Relaxed structures: Im-3m Cs(111) on P63/mmc SrAgP(0001)

1 cell of Cs(111) on 4 of SrAgP(0001), with [1-10] along [11-20]; the film is strained by +0.9% and +0.9% in the plane and −0.4% along its normal. The learned potential PET-MAD placed the film on the substrate, for up to three pairs of terminations. DFT then relaxed up to 6 Å on each side of the interface, with the rest of the substrate held and the rest of the film rigid, and the same atoms of each slab alone.

The interface (Ag24Cs7P24Sr24), relaxed in r2SCAN+rVV10:
79
Lattice="-8.7879 0 0 4.394 -7.6106 0 0 0 48" pbc="T T F"
Sr -4.307 -7.558 6.86
Sr -6.504 -3.753 6.86
Ag -0.117 -5.142 8.313
Ag -2.314 -1.337 8.313
P 2.198 -6.341 8.387
P 0.001 -2.536 8.387
Ag -4.31 -5.025 8.601
Ag -6.507 -1.219 8.601
P -2.231 -6.36 8.749
P -4.428 -2.555 8.749
Sr 0.043 -7.587 10.55
Sr -2.154 -3.782 10.55
Sr 2.164 -3.825 10.611
Sr -0.033 -0.02 10.611
Ag -2.197 -6.342 12.639
Ag 2.197 -6.342 12.639
P -4.394 -5.074 12.639
P 0 -5.074 12.639
Ag -4.394 -2.537 12.639
Ag 0 -2.537 12.639
P -6.591 -1.268 12.639
P -2.197 -1.268 12.639
Sr -2.197 -3.805 14.702
Sr 2.197 -3.805 14.702
Sr -4.394 0 14.702
Sr 0 0 14.702
P -2.197 -6.342 16.764
P 2.197 -6.342 16.764
Ag -4.394 -5.074 16.764
Ag 0 -5.074 16.764
P -4.394 -2.537 16.764
P 0 -2.537 16.764
Ag -6.591 -1.268 16.764
Ag -2.197 -1.268 16.764
Sr -2.197 -3.805 18.827
Sr 2.197 -3.805 18.827
Sr -4.394 0 18.827
Sr 0 0 18.827
Ag -2.197 -6.342 20.89
Ag 2.197 -6.342 20.89
P -4.394 -5.074 20.89
P 0 -5.074 20.89
Ag -4.394 -2.537 20.89
Ag 0 -2.537 20.89
P -6.591 -1.268 20.89
P -2.197 -1.268 20.89
Sr -2.197 -3.805 22.953
Sr 2.197 -3.805 22.953
Sr -4.394 0 22.953
Sr 0 0 22.953
P -2.197 -6.342 25.016
P 2.197 -6.342 25.016
Ag -4.394 -5.074 25.016
Ag 0 -5.074 25.016
P -4.394 -2.537 25.016
P 0 -2.537 25.016
Ag -6.591 -1.268 25.016
Ag -2.197 -1.268 25.016
Sr 0.014 -7.61 27.043
Sr -2.189 -3.794 27.042
Sr 2.189 -3.812 27.091
Sr -0.014 -0.01 27.087
Ag -2.231 -6.366 29.056
P -4.37 -5.065 29.086
Ag -4.439 -2.563 29.094
P -6.566 -1.261 29.087
Ag 2.243 -6.311 29.186
P -0.001 -5.082 29.2
Ag 0.053 -2.514 29.186
P -2.203 -1.28 29.215
Sr -2.221 -3.84 30.951
Sr -4.433 -0.005 30.963
Cs -4.355 -7.581 31.739
Cs 2.194 -3.801 31.905
Cs -2.438 -1.526 35.127
Cs -2.012 -6.35 35.979
Cs -6.407 -3.797 37.896
Cs -2.017 -1.258 39.541
Cs -2.008 -6.318 41.165

The strained slab of Im-3m Cs(111) alone (Cs7), relaxed in r2SCAN+rVV10:
7
Lattice="-8.7879 0 0 4.394 -7.6106 0 0 0 24" pbc="T T F"
Cs -2.017 -6.337 6.841
Cs -6.4 -3.799 8.548
Cs -2.008 -1.266 10.169
Cs -2.005 -6.345 11.972
Cs -6.4 -3.792 13.889
Cs -2.01 -1.253 15.535
Cs -2.001 -6.313 17.159

The interface (Ag24Cs7P24Sr24), relaxed in r2SCAN+rVV10:
79
Lattice="-8.7879 0 0 4.394 -7.6106 0 0 0 50.4" pbc="T T F"
Ag 0.385 -4.852 7.077
Ag -1.812 -1.047 7.077
P 2.133 -6.38 7.695
P -0.064 -2.574 7.695
Sr 2.095 -3.865 9.385
Sr -0.101 -0.06 9.385
Sr 0.096 -7.555 9.479
Sr -2.101 -3.749 9.479
Ag -2.211 -6.35 11.406
P -4.377 -5.064 11.444
Ag -4.408 -2.545 11.406
P -6.574 -1.258 11.444
Ag 2.224 -6.329 11.489
P -0.011 -5.08 11.543
Ag 0.027 -2.523 11.489
P -2.208 -1.274 11.543
Sr -2.197 -3.805 13.53
Sr 2.197 -3.805 13.53
Sr -4.394 0 13.53
Sr 0 0 13.53
P -2.197 -6.342 15.593
P 2.197 -6.342 15.593
Ag -4.394 -5.074 15.593
Ag 0 -5.074 15.593
P -4.394 -2.537 15.593
P 0 -2.537 15.593
Ag -6.591 -1.268 15.593
Ag -2.197 -1.268 15.593
Sr -2.197 -3.805 17.656
Sr 2.197 -3.805 17.656
Sr -4.394 0 17.656
Sr 0 0 17.656
Ag -2.197 -6.342 19.719
Ag 2.197 -6.342 19.719
P -4.394 -5.074 19.719
P 0 -5.074 19.719
Ag -4.394 -2.537 19.719
Ag 0 -2.537 19.719
P -6.591 -1.268 19.719
P -2.197 -1.268 19.719
Sr -2.197 -3.805 21.781
Sr 2.197 -3.805 21.781
Sr -4.394 0 21.781
Sr 0 0 21.781
P -2.197 -6.342 23.844
P 2.197 -6.342 23.844
Ag -4.394 -5.074 23.844
Ag 0 -5.074 23.844
P -4.394 -2.537 23.844
P 0 -2.537 23.844
Ag -6.591 -1.268 23.844
Ag -2.197 -1.268 23.844
Sr -2.197 -3.805 25.907
Sr 2.197 -3.805 25.907
Sr -4.394 0 25.907
Sr 0 0 25.907
P -4.393 -5.081 27.919
P -6.594 -1.271 27.919
Ag 2.183 -6.352 28.033
Ag -2.184 -6.335 27.98
P 0.011 -5.069 28.047
Ag -4.369 -2.523 27.951
Ag -0.018 -2.541 28.04
P -2.183 -1.264 28.031
Sr -6.499 -3.746 29.931
Sr -4.342 -7.57 30.024
Sr -2.291 -3.839 30.076
Sr -4.465 -0.048 30.066
P -2.304 -6.392 31.928
P -4.529 -2.623 31.89
Ag -4.292 -5.003 32.234
Ag -6.417 -1.174 32.25
Cs 0.46 -4.864 33.59
Cs -4.156 -7.489 34.824
Cs -4.146 -2.422 35.293
Cs 0.118 -4.957 38.321
Cs -4.291 -7.487 40.238
Cs -4.294 -2.416 41.884
Cs 0.092 -4.938 43.508
